Relaxed structures from a DFT study of In(NMe2)3 adsorbed on bare wurtzite ZnO(10-10)

They can include metastable forms and reference structures, such as a clean host or a free molecule. Learned potentials proposed many of the starting structures, and made any amorphous part.

A slab (C6H18InN3O88Zn88), relaxed in r2SCAN+rVV10 with the first 88 atoms held:
204
Lattice="14.2002 0 0 -4.99 12.9838 0 0 0 33" pbc="T T F"
O 3.46 1.016 5
O 9.461 2.196 5
O 1.262 3.377 5
O 7.263 4.557 5
O -0.936 5.737 5
O 5.065 6.918 5
O 11.066 8.098 5
O 2.867 9.278 5
O 8.868 10.459 5
O 0.668 11.639 5
O 6.67 12.819 5
Zn 12.986 1.065 5.344
Zn 4.787 2.246 5.344
Zn 10.788 3.426 5.344
Zn 2.588 4.606 5.344
Zn 8.589 5.787 5.344
Zn 0.39 6.967 5.344
Zn 6.391 8.148 5.344
Zn -1.808 9.328 5.344
Zn 4.193 10.508 5.344
Zn -4.006 11.688 5.344
Zn 1.995 12.869 5.344
Zn 10.117 0.603 5.815
Zn 1.917 1.783 5.815
Zn 7.918 2.964 5.815
Zn -0.281 4.144 5.815
Zn 5.72 5.324 5.815
Zn -2.479 6.505 5.815
Zn 3.522 7.685 5.815
Zn 9.523 8.865 5.815
Zn 1.324 10.046 5.815
Zn 7.325 11.226 5.815
Zn -0.875 12.406 5.815
O 0.483 0.443 5.964
O 6.484 1.623 5.964
O 12.485 2.803 5.964
O 4.286 3.984 5.964
O 10.287 5.164 5.964
O 2.088 6.344 5.964
O 8.089 7.525 5.964
O -0.11 8.705 5.964
O 5.891 9.885 5.964
O -2.308 11.066 5.964
O 3.693 12.246 5.964
O 10.58 1.04 7.765
O 2.381 2.22 7.765
O 8.382 3.401 7.765
O 0.182 4.581 7.765
O 6.184 5.761 7.765
O -2.016 6.942 7.765
O 3.985 8.122 7.765
O 9.986 9.303 7.765
O 1.787 10.483 7.765
O 7.788 11.663 7.765
O -0.411 12.844 7.765
Zn 0.013 0.011 7.878
Zn 6.014 1.191 7.878
Zn 12.015 2.372 7.878
Zn 3.816 3.552 7.878
Zn 9.817 4.732 7.878
Zn 1.617 5.912 7.878
Zn 7.619 7.093 7.878
Zn -0.581 8.273 7.878
Zn 5.42 9.454 7.878
Zn -2.779 10.634 7.878
Zn 3.222 11.814 7.878
Zn 3.03 0.621 8.675
Zn 9.03 1.801 8.675
Zn 0.831 2.982 8.675
Zn 6.832 4.162 8.675
Zn -1.367 5.343 8.675
Zn 4.634 6.523 8.675
Zn 10.635 7.703 8.675
Zn 2.436 8.883 8.675
Zn 8.437 10.064 8.675
Zn 0.238 11.244 8.675
Zn 6.239 12.425 8.675
O 7.588 0.453 8.758
O -0.611 1.634 8.758
O 5.39 2.814 8.758
O 11.391 3.994 8.758
O 3.191 5.175 8.758
O 9.192 6.355 8.758
O 0.993 7.535 8.758
O 6.994 8.716 8.758
O -1.205 9.896 8.758
O 4.796 11.076 8.758
O -3.403 12.257 8.758
O 3.492 1.099 10.54
Zn 7.143 0.051 10.646
Zn 13.124 1.207 10.636
O 9.494 2.213 10.563
Zn 4.947 2.429 10.649
O 1.304 3.377 10.593
Zn 10.94 3.567 10.649
O 7.279 4.569 10.562
O -0.937 5.774 10.577
Zn 8.736 5.911 10.64
O 5.079 6.923 10.562
Zn 0.517 7.108 10.645
O 11.051 8.121 10.579
Zn 6.527 8.273 10.638
O 2.884 9.302 10.562
Zn -1.673 9.401 10.578
O 8.894 10.439 10.574
Zn 4.331 10.654 10.64
O 0.708 11.688 10.553
Zn -3.931 11.832 10.58
O 6.709 12.823 10.562
Zn 2.736 4.748 10.654
O -2.258 11.116 11.316
Zn 10.132 0.592 11.443
Zn -0.282 4.145 11.434
Zn 3.52 7.68 11.439
Zn 1.313 10.058 11.412
Zn -0.855 12.486 11.414
O 0.497 0.45 11.523
Zn 1.958 1.765 11.531
Zn 7.936 2.971 11.46
Zn 5.734 5.33 11.477
Zn 11.674 6.518 11.502
O 8.047 7.481 11.549
Zn 9.462 8.809 11.547
O 5.858 9.864 11.539
Zn 7.314 11.169 11.459
O 6.484 1.642 11.569
O 12.49 2.801 11.561
O 4.276 3.996 11.604
O 10.276 5.15 11.562
O 2.069 6.358 11.558
O -0.131 8.731 11.566
O 3.69 12.253 11.561
Zn -2.876 10.554 13.005
O 1.749 10.473 13.349
O 7.743 11.65 13.323
O -0.467 12.851 13.324
O 10.57 1.032 13.367
O 8.4 3.423 13.372
O 0.199 4.566 13.363
O 6.232 5.784 13.382
O -2.018 6.953 13.38
O 4 8.1 13.356
O 9.944 9.268 13.413
Zn 9.173 12.975 13.389
Zn 5.975 1.193 13.501
O 2.415 2.045 13.496
Zn 12.024 2.362 13.514
Zn 3.783 3.494 13.546
Zn 9.835 4.799 13.537
Zn 1.598 5.951 13.51
Zn 7.718 7.153 13.542
Zn -0.63 8.309 13.477
Zn 5.473 9.438 13.5
Zn 3.205 11.817 13.5
Zn 4.503 6.343 13.95
Zn 2.318 8.741 13.942
Zn 0.056 11.12 13.877
Zn 8.862 1.664 13.955
Zn 0.729 2.831 13.953
Zn 6.686 4.027 13.973
Zn -1.515 5.209 13.95
Zn 6.057 12.252 13.954
O -3.502 12.02 14.146
O -1.412 9.996 14.246
O 7.534 0.429 14.315
O -0.599 1.585 14.288
O 11.38 3.962 14.325
O 3.141 5.14 14.301
O 0.929 7.574 14.312
O 7.015 8.731 14.318
O 4.731 11.017 14.316
Zn 2.935 0.344 14.391
O 5.368 2.792 14.36
O 9.261 6.402 14.353
Zn 10.653 7.691 14.446
Zn 8.354 10.07 14.377
In -3.078 10.659 15.81
H 9.054 12.885 15.819
H -0.756 8.712 15.99
H 0.004 11.395 16.116
N -2.859 8.466 16.236
N 8.912 10.789 16.214
H 7.445 12.325 16.268
N -1.82 12.47 16.304
H -1.25 7.102 16.516
C 8.523 12.183 16.457
H 5.183 0.102 16.62
C -1.462 8.175 16.615
C -0.44 12.197 16.722
H 9.476 7.69 16.9
H 8.144 8.935 16.919
H 1.561 0.683 16.978
C 10.502 7.786 17.243
C 8.166 9.982 17.197
H 7.121 10.316 17.211
C 2.57 0.406 17.285
H 3.168 1.323 17.36
H 10.878 6.766 17.386
H 8.69 12.466 17.505
H -1.28 8.441 17.665
H -0.388 11.856 17.764
H 10.52 8.287 18.218
H 8.564 10.087 18.214
H -2.471 12.951 18.29

A slab (C6H18InN3O88Zn88), relaxed in r2SCAN+rVV10 with the first 88 atoms held:
204
Lattice="14.2002 0 0 -4.99 12.9838 0 0 0 33" pbc="T T F"
O 3.46 1.016 5
O 9.461 2.196 5
O 1.262 3.377 5
O 7.263 4.557 5
O -0.936 5.737 5
O 5.065 6.918 5
O 11.066 8.098 5
O 2.867 9.278 5
O 8.868 10.459 5
O 0.668 11.639 5
O 6.67 12.819 5
Zn 12.986 1.065 5.344
Zn 4.787 2.246 5.344
Zn 10.788 3.426 5.344
Zn 2.588 4.606 5.344
Zn 8.589 5.787 5.344
Zn 0.39 6.967 5.344
Zn 6.391 8.148 5.344
Zn -1.808 9.328 5.344
Zn 4.193 10.508 5.344
Zn -4.006 11.688 5.344
Zn 1.995 12.869 5.344
Zn 10.117 0.603 5.815
Zn 1.917 1.783 5.815
Zn 7.918 2.964 5.815
Zn -0.281 4.144 5.815
Zn 5.72 5.324 5.815
Zn -2.479 6.505 5.815
Zn 3.522 7.685 5.815
Zn 9.523 8.865 5.815
Zn 1.324 10.046 5.815
Zn 7.325 11.226 5.815
Zn -0.875 12.406 5.815
O 0.483 0.443 5.964
O 6.484 1.623 5.964
O 12.485 2.803 5.964
O 4.286 3.984 5.964
O 10.287 5.164 5.964
O 2.088 6.344 5.964
O 8.089 7.525 5.964
O -0.11 8.705 5.964
O 5.891 9.885 5.964
O -2.308 11.066 5.964
O 3.693 12.246 5.964
O 10.58 1.04 7.765
O 2.381 2.22 7.765
O 8.382 3.401 7.765
O 0.182 4.581 7.765
O 6.184 5.761 7.765
O -2.016 6.942 7.765
O 3.985 8.122 7.765
O 9.986 9.303 7.765
O 1.787 10.483 7.765
O 7.788 11.663 7.765
O -0.411 12.844 7.765
Zn 0.013 0.011 7.878
Zn 6.014 1.191 7.878
Zn 12.015 2.372 7.878
Zn 3.816 3.552 7.878
Zn 9.817 4.732 7.878
Zn 1.617 5.912 7.878
Zn 7.619 7.093 7.878
Zn -0.581 8.273 7.878
Zn 5.42 9.454 7.878
Zn -2.779 10.634 7.878
Zn 3.222 11.814 7.878
Zn 3.03 0.621 8.675
Zn 9.03 1.801 8.675
Zn 0.831 2.982 8.675
Zn 6.832 4.162 8.675
Zn -1.367 5.343 8.675
Zn 4.634 6.523 8.675
Zn 10.635 7.703 8.675
Zn 2.436 8.883 8.675
Zn 8.437 10.064 8.675
Zn 0.238 11.244 8.675
Zn 6.239 12.425 8.675
O 7.588 0.453 8.758
O -0.611 1.634 8.758
O 5.39 2.814 8.758
O 11.391 3.994 8.758
O 3.191 5.175 8.758
O 9.192 6.355 8.758
O 0.993 7.535 8.758
O 6.994 8.716 8.758
O -1.205 9.896 8.758
O 4.796 11.076 8.758
O -3.403 12.257 8.758
O -0.892 5.781 10.549
O -3.101 8.159 10.549
Zn 7.134 0.009 10.64
O 3.472 1.038 10.56
Zn 13.11 1.219 10.644
O 9.446 2.229 10.572
Zn 4.926 2.381 10.638
O 1.265 3.414 10.568
Zn 10.915 3.518 10.589
O 7.296 4.541 10.573
Zn 2.725 4.751 10.64
Zn 8.679 5.922 10.59
O 5.113 6.916 10.566
Zn 0.553 7.127 10.645
Zn 6.544 8.272 10.646
O 2.902 9.284 10.564
Zn -1.651 9.504 10.647
O 8.894 10.489 10.57
Zn 4.353 10.631 10.645
O 0.688 11.649 10.562
Zn -3.863 11.849 10.649
O 6.671 12.865 10.566
Zn 1.909 1.792 11.438
O 10.326 5.212 11.386
Zn -2.441 6.558 11.421
Zn 3.541 7.662 11.444
Zn 7.311 11.243 11.432
Zn 10.064 0.615 11.477
O 6.452 1.589 11.535
O 4.262 3.976 11.539
Zn -0.3 4.167 11.452
Zn 5.728 5.272 11.476
Zn 9.533 8.87 11.451
Zn 1.336 10.04 11.45
O 3.687 12.219 11.544
Zn -0.861 12.421 11.46
O 0.461 0.467 11.557
O 12.459 2.836 11.564
Zn 7.87 2.919 11.557
O 2.083 6.347 11.568
O 8.114 7.512 11.567
O -0.117 8.713 11.566
O 5.908 9.873 11.564
O -2.317 11.089 11.57
Zn 9.746 4.673 13.11
O 10.568 1.043 13.346
O -2.054 6.924 13.348
O 2.385 2.223 13.352
O 8.356 3.367 13.425
O 0.11 4.592 13.386
O 6.18 5.736 13.35
O 3.993 8.101 13.366
O 9.988 9.252 13.386
O 1.804 10.479 13.361
O 7.791 11.675 13.354
O -0.379 12.864 13.366
Zn -0.008 0.062 13.509
Zn 6.092 1.244 13.514
Zn 11.961 2.396 13.466
Zn 3.868 3.545 13.496
Zn 1.594 5.909 13.51
Zn 7.621 7.036 13.465
Zn -0.605 8.274 13.509
Zn 5.448 9.422 13.517
Zn -2.793 10.64 13.513
Zn 3.244 11.842 13.508
Zn 8.287 9.942 13.944
Zn 2.901 0.476 13.953
Zn 0.704 2.86 13.952
Zn 4.482 6.341 13.955
Zn 2.286 8.73 13.958
Zn 0.101 11.113 13.958
Zn 6.072 12.299 13.951
Zn -1.555 5.219 14.078
Zn 10.476 7.538 14.073
O 7.615 0.45 14.307
O 13.525 1.68 14.309
O 5.403 2.818 14.304
O 11.187 4.032 14.312
O 3.137 5.126 14.312
O 9.203 6.155 14.31
O 0.947 7.511 14.322
O 7.024 8.646 14.311
O -1.235 9.885 14.317
O 4.79 11.024 14.316
O -3.449 12.255 14.303
Zn 9.013 1.721 14.407
Zn 6.759 4.136 14.402
H 11.803 2.429 15.932
In 9.57 4.503 15.949
H 7.641 6.864 15.938
H -1.421 5.819 16.063
H 11.075 7.628 16.063
N 9.694 2.296 16.233
N 7.376 4.767 16.231
H 11.225 0.833 16.418
H 6.011 6.386 16.421
C 11.079 1.915 16.557
C 7.082 6.171 16.56
H 7.803 1.58 16.89
H 6.544 2.919 16.871
C -1.93 5.431 17.003
C 10.657 7.143 17.003
H 12.468 4.361 17.058
N 10.873 5.73 17.062
H 9.601 7.404 17.055
C 8.839 1.592 17.21
C 6.621 3.95 17.201
H 9.156 0.544 17.271
H 5.595 4.332 17.266
H 11.309 2.13 17.61
H 7.31 6.383 17.614
H -1.368 5.933 17.803
H 11.19 7.673 17.805
H 8.911 2.024 18.216
H 7.057 3.986 18.207
